Relaxed surfaces of Ba3La4O9 (R3)

Miller indices refer to the conventional cell with roughly a = 6.4 Å, c = 27.2 Å. A slab's termination, or an adsorbate's site, needn't be the most stable one. Unless it was free, the lattice is the bulk crystal's, which may come from another functional.

A (01-12) slab (6 Ba, 8 La and 18 O atoms), relaxed in r2SCAN with the first 12 atoms held:
32
Lattice="6.3645 0 0 0 9.7438 0 0 0 25.3842" pbc="T T F"
La 0 1.098 10.782
O 1.929 2.431 10.863
Ba 3.182 7.666 11.473
O 5.687 8.539 11.718
Ba 0 4.618 12.216
O 3.792 4.957 12.379
O 5.77 1.559 13.005
Ba 3.182 2.235 13.229
O 2.018 7.664 13.869
La 0 8.812 13.923
O 1.307 4.13 14.409
La 3.182 5.569 14.587
O 2.396 3.218 8.103
Ba 0.038 4.139 8.28
La 3.153 1.23 8.994
O 5.055 9.694 9.046
O 4.8 6.005 9.287
La 6.269 7.732 9.541
O 4.986 2.806 9.891
O 1.768 9.299 9.908
La 3.191 4.476 10.031
O 1.284 5.848 10.155
O 4.998 7.217 14.846
O 1.866 0.778 15.217
La 6.317 2.262 15.364
O 4.378 3.702 15.446
O 4.97 0.329 15.727
La 3.196 8.652 15.806
Ba 0.158 5.581 16.628
O 2.433 6.624 16.651
Ba 3.051 2.517 17.16
O 0.788 3.236 17.322

A (01-12) slab (6 Ba, 8 La and 18 O atoms), relaxed in r2SCAN with the first 16 atoms held:
32
Lattice="6.3645 0 0 0 9.7438 0 0 0 25.3842" pbc="T T F"
O 0.788 3.236 6.812
Ba 3.051 2.517 6.974
Ba 0.158 5.581 7.506
O 2.433 6.624 7.483
La 3.196 8.652 8.328
O 4.97 0.329 8.407
O 4.378 3.702 8.688
La 6.317 2.262 8.77
O 1.866 0.778 8.918
O 4.998 7.217 9.288
La 3.182 5.569 9.547
O 1.307 4.13 9.725
La 0 8.812 10.211
O 2.018 7.664 10.265
Ba 3.182 2.235 10.905
O 5.77 1.559 11.129
Ba 6.338 5.242 11.74
O 3.726 5.051 11.864
O 5.874 7.856 12.274
Ba 3.131 7.767 12.774
O 2.178 2.268 13.229
La 6.316 1.318 13.33
La 3.161 4.479 14.142
O 1.231 5.844 14.073
O 4.671 9.552 14.297
O 1.46 9.43 14.429
O 5.031 2.814 14.545
La 6.188 7.722 14.56
O 4.649 6.063 14.998
La 3.047 1.23 15.144
O 2.209 3.225 15.993
Ba 6.341 4.31 16.033

A (01-12) slab with OH added as an adsorbate (6 Ba, 1 H, 8 La and 19 O atoms, net moment 1 μB), relaxed in r2SCAN with the first 16 atoms held:
34
Lattice="6.3645 0 0 0 9.7438 0 0 0 25.3842" pbc="T T F"
O 2.396 3.218 6.853
Ba 0.038 4.139 7.03
La 3.153 1.23 7.744
O 5.055 9.694 7.796
O 4.8 6.005 8.037
La 6.269 7.732 8.291
O 4.986 2.806 8.641
O 1.768 9.299 8.658
La 3.191 4.476 8.781
O 1.284 5.848 8.905
La 0 1.098 9.532
O 1.929 2.431 9.613
Ba 3.182 7.666 10.223
O 5.687 8.539 10.468
Ba 0 4.618 10.966
O 3.792 4.957 11.129
O 5.903 1.939 11.673
Ba 3.139 2.158 12.079
O 2.071 7.735 12.495
La 6.342 8.769 12.707
O 1.139 4.22 13.249
La 3.126 5.548 13.328
O 5.004 7.204 13.777
O 4.692 0.487 13.89
O 1.596 0.67 13.919
La 6.201 2.302 14.059
O 4.214 3.659 14.227
La 3.115 8.701 14.654
O 2.265 6.639 15.306
Ba 0.006 5.625 15.399
Ba 2.919 2.436 16.067
O 0.517 3.152 16.07
O 3.23 0.041 16.85
H 2.957 9.304 17.634

A (01-12) slab with OH added as an adsorbate (6 Ba, 1 H, 8 La and 19 O atoms, net moment 1 μB), relaxed in r2SCAN with the first 16 atoms held:
34
Lattice="6.3645 0 0 0 9.7438 0 0 0 25.3842" pbc="T T F"
O 2.396 3.218 6.853
Ba 0.038 4.139 7.03
La 3.153 1.23 7.744
O 5.055 9.694 7.796
O 4.8 6.005 8.037
La 6.269 7.732 8.291
O 4.986 2.806 8.641
O 1.768 9.299 8.658
La 3.191 4.476 8.781
O 1.284 5.848 8.905
La 0 1.098 9.532
O 1.929 2.431 9.613
Ba 3.182 7.666 10.223
O 5.687 8.539 10.468
Ba 0 4.618 10.966
O 3.792 4.957 11.129
O 6.002 1.72 11.803
Ba 3.102 2.096 12.029
O 2.432 9.287 12.099
La 0.021 8.78 12.65
O 1.191 4.12 13.169
La 3.093 5.476 13.309
O 4.699 7.237 13.364
O 1.444 7.248 13.934
O 4.402 3.739 14.122
La 6.343 2.287 14.184
O 5.193 0.266 14.3
La 3.119 8.937 14.256
O 2.127 1.261 14.568
Ba 6.121 5.756 15.17
O 3.419 5.69 16.002
Ba 3.04 3.005 16.124
O 0.495 3.426 16.125
H 2.91 6.309 16.531

A (01-12) slab with OH added as an adsorbate (6 Ba, 1 H, 8 La and 19 O atoms, net moment 1 μB), relaxed in r2SCAN with the first 16 atoms held:
34
Lattice="6.3645 0 0 0 9.7438 0 0 0 25.3842" pbc="T T F"
O 0.788 3.236 6.812
Ba 3.051 2.517 6.974
Ba 0.158 5.581 7.506
O 2.433 6.624 7.483
La 3.196 8.652 8.328
O 4.97 0.329 8.407
O 4.378 3.702 8.688
La 6.317 2.262 8.77
O 1.866 0.778 8.918
O 4.998 7.217 9.288
La 3.182 5.569 9.547
O 1.307 4.13 9.725
La 0 8.812 10.211
O 2.018 7.664 10.265
Ba 3.182 2.235 10.905
O 5.77 1.559 11.129
O 3.756 4.835 11.748
Ba 6.318 5.373 11.863
O 5.94 8.225 12.362
Ba 3.217 7.787 12.892
La 6.342 1.132 13.301
O 2.159 2.19 13.269
La 3.239 4.382 14.005
O 1.449 5.923 14.011
O 4.863 5.965 14.344
O 5.03 2.669 14.505
O 1.567 9.366 14.511
O 4.692 9.445 14.509
La 6.353 7.65 14.886
La 3.117 1.196 15.216
Ba 0.075 4.273 16.011
O 2.342 3.145 16.052
O 0.126 6.66 17.086
H 0.49 6.911 17.936

A (01-12) slab (6 Ba, 8 La and 18 O atoms), relaxed in r2SCAN with the first 16 atoms held:
32
Lattice="6.3645 0 0 0 9.7438 0 0 0 25.3842" pbc="T T F"
O 2.396 3.218 6.853
Ba 0.038 4.139 7.03
La 3.153 1.23 7.744
O 5.055 9.694 7.796
O 4.8 6.005 8.037
La 6.269 7.732 8.291
O 4.986 2.806 8.641
O 1.768 9.299 8.658
La 3.191 4.476 8.781
O 1.284 5.848 8.905
La 0 1.098 9.532
O 1.929 2.431 9.613
Ba 3.182 7.666 10.223
O 5.687 8.539 10.468
Ba 0 4.618 10.966
O 3.792 4.957 11.129
O 5.869 1.64 11.774
Ba 3.18 2.232 12.042
O 2.152 8.086 12.513
La 6.297 8.936 12.689
O 1.141 4.361 13.19
La 3.168 5.601 13.338
O 4.979 7.278 13.631
O 1.89 1.018 14.17
La 6.286 2.399 14.155
O 4.248 3.742 14.222
O 4.979 0.42 14.381
La 3.165 8.768 14.518
O 2.333 6.734 15.293
Ba 0.092 5.708 15.391
Ba 2.973 2.589 16.02
O 0.721 3.353 16.123

A (01-12) slab (6 Ba, 8 La and 18 O atoms), relaxed in HSE06+D4 with the first 16 atoms held:
32
Lattice="6.3645 0 0 0 9.7438 0 0 0 25.3842" pbc="T T F"
O 2.396 3.218 6.853
Ba 0.038 4.139 7.03
La 3.153 1.23 7.744
O 5.055 9.694 7.796
O 4.8 6.005 8.037
La 6.269 7.732 8.291
O 4.986 2.806 8.641
O 1.768 9.299 8.658
La 3.191 4.476 8.781
O 1.284 5.848 8.905
La 0 1.098 9.532
O 1.929 2.431 9.613
Ba 3.182 7.666 10.223
O 5.687 8.539 10.468
Ba 0 4.618 10.966
O 3.792 4.957 11.129
O 5.864 1.627 11.753
Ba 3.19 2.234 11.998
O 2.156 8.123 12.463
La 6.295 8.908 12.653
O 1.143 4.37 13.151
La 3.191 5.579 13.315
O 4.969 7.254 13.567
O 1.939 1.056 14.145
La 6.294 2.371 14.105
O 4.261 3.722 14.174
O 5.032 0.375 14.347
La 3.177 8.771 14.442
O 2.334 6.755 15.216
Ba 0.122 5.698 15.314
Ba 2.964 2.589 15.959
O 0.73 3.356 16.045

A (01-12) slab with OH added as an adsorbate (6 Ba, 1 H, 8 La and 19 O atoms, net moment 1 μB), relaxed in HSE06+D4 with the first 16 atoms held:
34
Lattice="6.3645 0 0 0 9.7438 0 0 0 25.3842" pbc="T T F"
O 2.396 3.218 6.853
Ba 0.038 4.139 7.03
La 3.153 1.23 7.744
O 5.055 9.694 7.796
O 4.8 6.005 8.037
La 6.269 7.732 8.291
O 4.986 2.806 8.641
O 1.768 9.299 8.658
La 3.191 4.476 8.781
O 1.284 5.848 8.905
La 0 1.098 9.532
O 1.929 2.431 9.613
Ba 3.182 7.666 10.223
O 5.687 8.539 10.468
Ba 0 4.618 10.966
O 3.792 4.957 11.129
O 5.973 1.712 11.78
Ba 3.153 2.074 11.93
O 2.442 9.305 12.065
La 0.016 8.744 12.63
O 1.122 4.22 13.203
La 3.107 5.454 13.288
O 4.713 7.207 13.363
O 1.481 7.249 13.901
La 6.348 2.26 14.007
O 4.427 3.685 14.066
O 5.208 0.233 14.244
La 3.139 8.964 14.179
O 2.122 1.31 14.515
Ba 6.164 5.751 15.031
Ba 3.163 2.921 16.038
O 3.431 5.558 15.965
O 0.43 3.303 16.267
H 2.985 6.228 16.485

A (01-12) slab with OH added as an adsorbate (6 Ba, 1 H, 8 La and 19 O atoms, net moment 1 μB), relaxed in HSE06+D4 with the first 16 atoms held:
34
Lattice="6.3645 0 0 0 9.7438 0 0 0 25.3842" pbc="T T F"
O 2.396 3.218 6.853
Ba 0.038 4.139 7.03
La 3.153 1.23 7.744
O 5.055 9.694 7.796
O 4.8 6.005 8.037
La 6.269 7.732 8.291
O 4.986 2.806 8.641
O 1.768 9.299 8.658
La 3.191 4.476 8.781
O 1.284 5.848 8.905
La 0 1.098 9.532
O 1.929 2.431 9.613
Ba 3.182 7.666 10.223
O 5.687 8.539 10.468
Ba 0 4.618 10.966
O 3.792 4.957 11.129
O 5.86 1.993 11.632
Ba 3.18 2.103 11.98
O 2.097 7.747 12.472
La 6.327 8.712 12.678
O 1.083 4.245 13.305
La 3.125 5.489 13.319
O 5.015 7.151 13.741
O 4.743 0.408 13.765
O 1.63 0.73 13.906
La 6.184 2.272 13.9
O 4.185 3.555 14.157
La 3.127 8.656 14.545
O 2.248 6.572 15.22
Ba 0.03 5.668 15.326
Ba 2.912 2.294 15.877
O 0.36 3.042 16.164
O 3.272 9.721 16.753
H 2.996 9.239 17.531

A (01-12) slab (6 Ba, 8 La and 18 O atoms), relaxed in RPBE with the first 12 atoms held:
32
Lattice="6.4509 0 0 0 9.8764 0 0 0 25.5134" pbc="T T F"
La 0 1.138 10.836
O 1.96 2.455 10.919
Ba 3.225 7.772 11.526
O 5.776 8.641 11.776
Ba 0 4.739 12.302
O 3.846 5.034 12.439
O 5.834 1.577 13.074
Ba 3.225 2.27 13.308
O 2.034 7.753 13.956
La 0 8.893 13.993
O 1.316 4.192 14.507
La 3.225 5.643 14.681
O 2.411 3.253 8.122
Ba 0.039 4.208 8.263
La 3.187 1.245 9.025
O 5.093 9.818 9.111
O 4.882 6.083 9.285
La 6.35 7.852 9.578
O 5.075 2.858 9.883
O 1.763 9.445 9.913
La 3.245 4.536 10.043
O 1.347 5.961 10.197
O 5.054 7.301 14.891
O 1.95 0.835 15.383
La 6.399 2.272 15.471
O 4.418 3.723 15.568
O 5.112 0.266 15.84
La 3.27 8.773 15.896
Ba 0.207 5.647 16.783
O 2.485 6.739 16.762
Ba 3.065 2.556 17.31
O 0.786 3.286 17.45

A (01-12) slab (6 Ba, 8 La and 18 O atoms), relaxed in RPBE with the first 20 atoms held:
32
Lattice="6.4509 0 0 0 9.8764 0 0 0 25.5134" pbc="T T F"
O 2.411 3.253 6.872
Ba 0.039 4.208 7.013
La 3.187 1.245 7.775
O 5.093 9.818 7.861
O 4.882 6.083 8.035
La 6.35 7.852 8.328
O 5.075 2.858 8.633
O 1.763 9.445 8.663
La 3.245 4.536 8.793
O 1.347 5.961 8.947
La 0 1.138 9.586
O 1.96 2.455 9.669
Ba 3.225 7.772 10.276
O 5.776 8.641 10.526
Ba 0 4.739 11.052
O 3.846 5.034 11.189
O 5.834 1.577 11.824
Ba 3.225 2.27 12.058
O 2.034 7.753 12.706
La 0 8.893 12.743
O 1.172 4.293 13.252
La 3.23 5.548 13.449
O 5.036 7.273 13.63
O 1.924 0.819 14.124
La 6.375 2.253 14.216
O 4.314 3.606 14.304
O 5.103 0.243 14.575
La 3.27 8.719 14.607
Ba 0.223 5.639 15.511
O 2.502 6.688 15.5
Ba 3.032 2.436 16.092
O 0.779 3.25 16.18

A (01-12) slab with H added as an adsorbate (6 Ba, 1 H, 8 La and 18 O atoms, net moment 0.5 μB), relaxed in RPBE with the first 20 atoms held:
33
Lattice="6.4509 0 0 0 9.8764 0 0 0 25.5134" pbc="T T F"
O 2.411 3.253 6.872
Ba 0.039 4.208 7.013
La 3.187 1.245 7.775
O 5.093 9.818 7.861
O 4.882 6.083 8.035
La 6.35 7.852 8.328
O 5.075 2.858 8.633
O 1.763 9.445 8.663
La 3.245 4.536 8.793
O 1.347 5.961 8.947
La 0 1.138 9.586
O 1.96 2.455 9.669
Ba 3.225 7.772 10.276
O 5.776 8.641 10.526
Ba 0 4.739 11.052
O 3.846 5.034 11.189
O 5.834 1.577 11.824
Ba 3.225 2.27 12.058
O 2.034 7.753 12.706
La 0 8.893 12.743
O 1.376 4.062 13.225
La 3.163 5.643 13.505
O 1.495 0.537 13.93
O 4.992 7.502 13.931
La 6.385 2.317 14.148
O 4.627 4.046 14.536
La 3.108 8.86 14.722
O 4.532 0.91 14.852
O 2.261 6.79 15.45
Ba 6.436 5.892 15.729
Ba 3.453 2.704 16.313
O 0.844 3.266 16.39
H 0.47 3.015 17.257

A (01-12) slab with H added as an adsorbate (6 Ba, 1 H, 8 La and 18 O atoms, net moment 0.6 μB), relaxed in RPBE with the first 20 atoms held:
33
Lattice="6.4509 0 0 0 9.8764 0 0 0 25.5134" pbc="T T F"
O 2.411 3.253 6.872
Ba 0.039 4.208 7.013
La 3.187 1.245 7.775
O 5.093 9.818 7.861
O 4.882 6.083 8.035
La 6.35 7.852 8.328
O 5.075 2.858 8.633
O 1.763 9.445 8.663
La 3.245 4.536 8.793
O 1.347 5.961 8.947
La 0 1.138 9.586
O 1.96 2.455 9.669
Ba 3.225 7.772 10.276
O 5.776 8.641 10.526
Ba 0 4.739 11.052
O 3.846 5.034 11.189
O 5.834 1.577 11.824
Ba 3.225 2.27 12.058
O 2.034 7.753 12.706
La 0 8.893 12.743
O 1.419 4.086 13.061
La 3.169 5.63 13.406
O 1.516 0.547 13.918
O 4.926 7.537 13.858
La 6.409 2.366 14.231
O 4.576 4.114 14.536
La 3.183 8.986 14.672
O 4.516 0.909 14.852
O 2.287 6.841 15.745
Ba 6.313 5.633 15.903
O 0.905 3.379 16.098
Ba 3.25 2.8 16.36
H 2.759 6.572 16.56

A (01-12) slab with H added as an adsorbate (6 Ba, 1 H, 8 La and 18 O atoms, net moment 0.6 μB), relaxed in RPBE with the first 20 atoms held:
33
Lattice="6.4509 0 0 0 9.8764 0 0 0 25.5134" pbc="T T F"
O 0.786 3.286 6.814
Ba 3.065 2.556 6.954
Ba 0.207 5.647 7.48
O 2.485 6.739 7.502
O 5.112 0.266 8.424
La 3.27 8.773 8.368
O 4.418 3.723 8.696
La 6.399 2.272 8.792
O 1.95 0.835 8.881
O 5.054 7.301 9.372
La 3.225 5.643 9.583
O 1.316 4.192 9.756
O 2.034 7.753 10.307
La 0 8.893 10.27
Ba 3.225 2.27 10.956
O 5.834 1.577 11.189
O 3.846 5.034 11.824
Ba 0 4.739 11.961
O 5.776 8.641 12.488
Ba 3.225 7.772 12.737
La 6.274 1.066 13.387
O 1.563 2.742 13.824
O 1.406 6.062 13.97
La 3.218 4.562 14.138
O 4.774 2.699 14.34
O 1.622 9.465 14.428
La 6.345 7.793 14.712
O 4.966 5.902 14.941
O 4.89 9.661 15.057
La 3.11 1.105 15.271
Ba 6.45 4.01 15.836
O 2.534 3.376 16.549
H 2.887 3.605 17.423

A (01-12) slab with H added as an adsorbate (6 Ba, 1 H, 8 La and 18 O atoms, net moment 0.6 μB), relaxed in RPBE with the first 20 atoms held:
33
Lattice="6.4509 0 0 0 9.8764 0 0 0 25.5134" pbc="T T F"
O 0.786 3.286 6.814
Ba 3.065 2.556 6.954
Ba 0.207 5.647 7.48
O 2.485 6.739 7.502
O 5.112 0.266 8.424
La 3.27 8.773 8.368
O 4.418 3.723 8.696
La 6.399 2.272 8.792
O 1.95 0.835 8.881
O 5.054 7.301 9.372
La 3.225 5.643 9.583
O 1.316 4.192 9.756
O 2.034 7.753 10.307
La 0 8.893 10.27
Ba 3.225 2.27 10.956
O 5.834 1.577 11.189
O 3.846 5.034 11.824
Ba 0 4.739 11.961
O 5.776 8.641 12.488
Ba 3.225 7.772 12.737
La 6.403 1.12 13.348
O 1.971 2.391 13.274
O 1.502 6.106 13.823
La 3.244 4.517 14.18
O 1.712 9.447 14.328
O 4.944 2.675 14.443
La 0.02 7.665 14.637
O 5.032 5.886 14.91
La 2.99 1.285 15.273
O 5.036 9.649 15.398
O 2.232 3.307 16.038
H 5.501 0.111 16.195
Ba 6.321 3.948 16.32

A (01-12) slab (6 Ba, 8 La and 18 O atoms), relaxed in RPBE with the first 20 atoms held:
32
Lattice="6.4509 0 0 0 9.8764 0 0 0 25.5134" pbc="T T F"
O 2.411 3.253 6.872
Ba 0.039 4.208 7.013
La 3.187 1.245 7.775
O 5.093 9.818 7.861
O 4.882 6.083 8.035
La 6.35 7.852 8.328
O 5.075 2.858 8.633
O 1.763 9.445 8.663
La 3.245 4.536 8.793
O 1.347 5.961 8.947
La 0 1.138 9.586
O 1.96 2.455 9.669
Ba 3.225 7.772 10.276
O 5.776 8.641 10.526
Ba 0 4.739 11.052
O 3.846 5.034 11.189
O 5.834 1.577 11.824
Ba 3.225 2.27 12.058
O 2.034 7.753 12.706
La 0 8.893 12.743
O 1.283 4.198 13.206
La 3.186 5.625 13.472
O 4.99 7.47 13.814
O 1.557 0.551 13.953
La 6.372 2.282 14.294
O 4.484 3.901 14.429
La 3.147 8.809 14.706
O 4.576 0.773 15.007
O 2.384 6.754 15.532
Ba 0.144 5.647 15.596
Ba 3.234 2.665 16.224
O 0.842 3.276 16.195

A (10-17) slab (9 Ba, 12 La and 27 O atoms), relaxed in RPBE with the first 19 atoms held:
48
Lattice="6.4509 0 0 -3.2254 15.9247 0 0 0 25.4199" pbc="T T F"
O -1.909 13.459 10.823
O 1.866 3.322 11.109
O 1.882 8.699 11.102
O 1.289 14.338 11.44
O -1.265 9.573 11.715
O -0.675 5.012 12.294
Ba 0 11.861 12.428
La 0 7.23 12.544
O 0.62 0.28 12.749
La 0 2.601 12.657
La 3.225 13.85 12.835
Ba 3.225 0.08 13.006
La 3.225 9.199 12.98
Ba 3.225 4.575 13.086
O 2.609 11.478 13.052
O 2.034 6.939 13.647
O 4.542 2.107 14.032
O -1.359 7.895 14.318
O -1.344 13.272 14.311
O 2.204 14.015 8.491
O 2.147 4.701 8.639
O 4.282 9.457 8.561
Ba 3.286 7.341 9.239
O 2.596 0.438 9.268
La 3.148 2.649 9.321
Ba 3.128 11.73 9.412
La 0.179 13.992 9.383
La -0.2 9.397 9.634
Ba -3.131 15.853 9.728
La 0.209 4.701 9.82
O 0.503 11.607 9.787
O -0.605 6.898 9.965
O 5.35 2.707 10.066
O 1.323 2.946 14.583
O 2.065 13.698 15.432
O 2.499 9.587 15.565
La 3.378 11.727 15.56
Ba 0.101 0.593 15.683
O 3.743 4.864 15.764
La 2.992 7.063 15.808
O 2.658 0.086 16.022
La 3.423 2.464 16.071
Ba -0.086 4.656 16.107
La -0.114 13.757 16.184
Ba 0.003 9.115 16.262
O -1.125 11.7 16.749
O 1.037 6.943 16.855
O 5.443 2.393 16.994

A (10-17) slab (9 Ba, 12 La and 27 O atoms), relaxed in RPBE with the first 31 atoms held:
48
Lattice="6.4509 0 0 -3.2254 15.9247 0 0 0 25.4199" pbc="T T F"
O 5.443 2.393 7.176
O 1.037 6.943 7.315
O -1.125 11.7 7.421
Ba 0.003 9.115 7.908
La -0.114 13.757 7.986
O 2.658 0.086 8.147
La 3.423 2.464 8.099
Ba -0.086 4.656 8.063
O 3.743 4.864 8.406
La 2.992 7.063 8.362
Ba 0.101 0.593 8.486
O 2.499 9.587 8.605
La 3.378 11.727 8.61
O 2.065 13.698 8.738
O 1.323 2.946 9.587
O -1.359 7.895 9.852
O -1.344 13.272 9.859
O 4.542 2.107 10.138
O 2.034 6.939 10.523
Ba 3.225 4.575 11.084
O 2.609 11.478 11.118
Ba 3.225 0.08 11.163
La 3.225 9.199 11.19
La 3.225 13.85 11.334
O 0.62 0.28 11.42
La 0 2.601 11.513
La 0 7.23 11.626
Ba 0 11.861 11.741
O -0.675 5.012 11.875
O -1.265 9.573 12.455
O 1.289 14.338 12.73
O 1.861 3.236 12.916
O 1.794 8.517 12.964
O -1.884 13.51 13.154
O 5.344 2.705 14.128
La 0.157 4.715 14.298
O -0.701 6.876 14.285
O 0.493 11.594 14.388
Ba -3.13 15.887 14.383
La -0.251 9.379 14.538
Ba 3.129 11.76 14.684
La 3.119 2.638 14.767
La 0.196 14.001 14.76
O 2.595 0.422 14.877
Ba 3.226 7.315 14.928
O 2.143 4.707 15.411
O 4.215 9.495 15.549
O 2.232 14.022 15.624

A (10-17) slab with H added as an adsorbate (9 Ba, 1 H, 12 La and 27 O atoms), relaxed in RPBE with the first 31 atoms held:
49
Lattice="6.4509 0 0 -3.2254 15.9247 0 0 0 25.4199" pbc="T T F"
O 5.443 2.393 7.176
O 1.037 6.943 7.315
O -1.125 11.7 7.421
Ba 0.003 9.115 7.908
La -0.114 13.757 7.986
O 2.658 0.086 8.147
La 3.423 2.464 8.099
Ba -0.086 4.656 8.063
O 3.743 4.864 8.406
La 2.992 7.063 8.362
Ba 0.101 0.593 8.486
O 2.499 9.587 8.605
La 3.378 11.727 8.61
O 2.065 13.698 8.738
O 1.323 2.946 9.587
O -1.359 7.895 9.852
O -1.344 13.272 9.859
O 4.542 2.107 10.138
O 2.034 6.939 10.523
Ba 3.225 4.575 11.084
O 2.609 11.478 11.118
Ba 3.225 0.08 11.163
La 3.225 9.199 11.19
La 3.225 13.85 11.334
O 0.62 0.28 11.42
La 0 2.601 11.513
La 0 7.23 11.626
Ba 0 11.861 11.741
O -0.675 5.012 11.875
O -1.265 9.573 12.455
O 1.289 14.338 12.73
O 1.855 3.127 12.945
O 1.794 8.618 13.022
O -1.875 13.544 13.246
O 5.324 2.633 14.058
Ba 0.089 0.124 14.311
La 0.128 4.718 14.303
O -0.671 6.892 14.283
O 0.463 11.644 14.4
La -0.248 9.354 14.532
Ba 3.1 11.568 14.526
La 0.041 13.998 14.629
O 2.562 0.356 14.832
La 3.126 2.652 14.772
Ba 3.208 7.277 14.943
O 2.168 4.763 15.297
O 4.194 9.533 15.509
O 2.328 14.026 15.831
H 2.368 14.085 16.8

A (10-17) slab with H added as an adsorbate (9 Ba, 1 H, 12 La and 27 O atoms, net moment 0.9 μB), relaxed in RPBE with the first 31 atoms held:
49
Lattice="6.4509 0 0 -3.2254 15.9247 0 0 0 25.4199" pbc="T T F"
O 2.204 14.015 7.241
O 4.282 9.457 7.311
O 2.147 4.701 7.389
O 2.596 0.438 8.018
Ba 3.286 7.341 7.989
La 3.148 2.649 8.071
La 0.179 13.992 8.133
Ba 3.128 11.73 8.162
La -0.2 9.397 8.384
O 0.503 11.607 8.537
Ba -3.131 15.853 8.478
La 0.209 4.701 8.57
O -0.605 6.898 8.715
O 5.35 2.707 8.816
O -1.909 13.459 9.573
O 1.866 3.322 9.859
O 1.882 8.699 9.852
O 1.289 14.338 10.19
O -1.265 9.573 10.465
O -0.675 5.012 11.044
Ba 0 11.861 11.178
La 0 7.23 11.294
La 0 2.601 11.407
O 0.62 0.28 11.499
La 3.225 13.85 11.585
La 3.225 9.199 11.73
Ba 3.225 0.08 11.756
Ba 3.225 4.575 11.836
O 2.609 11.478 11.802
O 2.034 6.939 12.397
O 4.542 2.107 12.782
O -1.197 13.723 12.941
O -1.417 7.879 13.131
O 1.358 2.942 13.372
O 2.041 13.905 13.908
O 2.451 9.549 14.289
Ba 0.132 0.38 14.369
La 3.2 11.709 14.366
O 3.73 4.834 14.51
La 2.982 7.101 14.562
La 3.3 2.468 14.708
Ba -0.107 4.805 14.743
O 2.647 0.211 14.881
La -0.072 13.781 14.87
Ba -0.039 9.189 15.07
O -1.151 11.638 15.068
O 1 6.886 15.557
O 5.568 2.386 15.966
H 5.585 2.231 16.923

A (10-17) slab (9 Ba, 12 La and 27 O atoms), relaxed in RPBE with the first 31 atoms held:
48
Lattice="6.4509 0 0 -3.2254 15.9247 0 0 0 25.4199" pbc="T T F"
O 2.204 14.015 7.241
O 4.282 9.457 7.311
O 2.147 4.701 7.389
O 2.596 0.438 8.018
Ba 3.286 7.341 7.989
La 3.148 2.649 8.071
La 0.179 13.992 8.133
Ba 3.128 11.73 8.162
La -0.2 9.397 8.384
O 0.503 11.607 8.537
Ba -3.131 15.853 8.478
La 0.209 4.701 8.57
O -0.605 6.898 8.715
O 5.35 2.707 8.816
O -1.909 13.459 9.573
O 1.866 3.322 9.859
O 1.882 8.699 9.852
O 1.289 14.338 10.19
O -1.265 9.573 10.465
O -0.675 5.012 11.044
Ba 0 11.861 11.178
La 0 7.23 11.294
La 0 2.601 11.407
O 0.62 0.28 11.499
La 3.225 13.85 11.585
La 3.225 9.199 11.73
Ba 3.225 0.08 11.756
Ba 3.225 4.575 11.836
O 2.609 11.478 11.802
O 2.034 6.939 12.397
O 4.542 2.107 12.782
O -1.29 13.401 13.006
O -1.419 8.004 13.117
O 1.326 2.954 13.327
O 2.077 13.717 14.195
O 2.441 9.621 14.347
La 3.345 11.725 14.3
Ba 0.1 0.595 14.434
O 3.745 4.887 14.506
La 2.976 7.082 14.569
O 2.659 0.118 14.807
La 3.422 2.477 14.819
Ba -0.087 4.658 14.864
La -0.119 13.789 14.917
Ba -0.03 9.135 15.057
O -1.138 11.714 15.439
O 1.023 6.94 15.607
O 5.443 2.405 15.742
